Relaxed structures: Im-3m Ta(110) on P63mc BeO(11-20)

8 cells of Ta(110) on 3 of BeO(11-20), with [1-10] along [1-100]; the film is strained by +0.0% and −0.6% in the plane and +0.4% along its normal. The learned potential PET-MAD placed the film on the substrate, for up to three pairs of terminations. DFT then relaxed up to 6 Å on each side of the interface, with the rest of the substrate held and the rest of the film rigid, and the same atoms of each slab alone.

The strained slab of Im-3m Ta(110) alone (Ta40), relaxed in r2SCAN+rVV10:
40
Lattice="0 4.657 0 -13.0987 0 0 0 0 22.4" pbc="T T F"
Ta -12.685 2.324 6.635
Ta -9.41 2.324 6.635
Ta -6.136 2.324 6.635
Ta -2.861 2.324 6.635
Ta -11.048 4.653 6.635
Ta -7.773 4.652 6.635
Ta -4.498 4.653 6.635
Ta -1.224 4.653 6.636
Ta -11.048 2.324 8.876
Ta -7.774 2.324 8.876
Ta -4.499 2.324 8.876
Ta -1.224 2.324 8.876
Ta -12.686 4.652 8.876
Ta -9.411 4.652 8.876
Ta -6.136 4.652 8.876
Ta -2.862 4.652 8.876
Ta -12.685 2.324 11.202
Ta -9.411 2.324 11.202
Ta -6.136 2.324 11.202
Ta -2.861 2.324 11.202
Ta -11.048 4.652 11.202
Ta -7.774 4.652 11.202
Ta -4.499 4.652 11.202
Ta -1.224 4.652 11.202
Ta -11.049 2.325 13.572
Ta -7.774 2.325 13.572
Ta -4.5 2.325 13.572
Ta -1.225 2.325 13.572
Ta -12.686 4.654 13.572
Ta -9.412 4.654 13.572
Ta -6.137 4.654 13.572
Ta -2.862 4.654 13.572
Ta -12.69 2.324 15.787
Ta -9.415 2.324 15.787
Ta -6.141 2.324 15.787
Ta -2.866 2.324 15.787
Ta -11.053 4.652 15.787
Ta -7.778 4.652 15.787
Ta -4.503 4.652 15.787
Ta -1.229 4.652 15.787
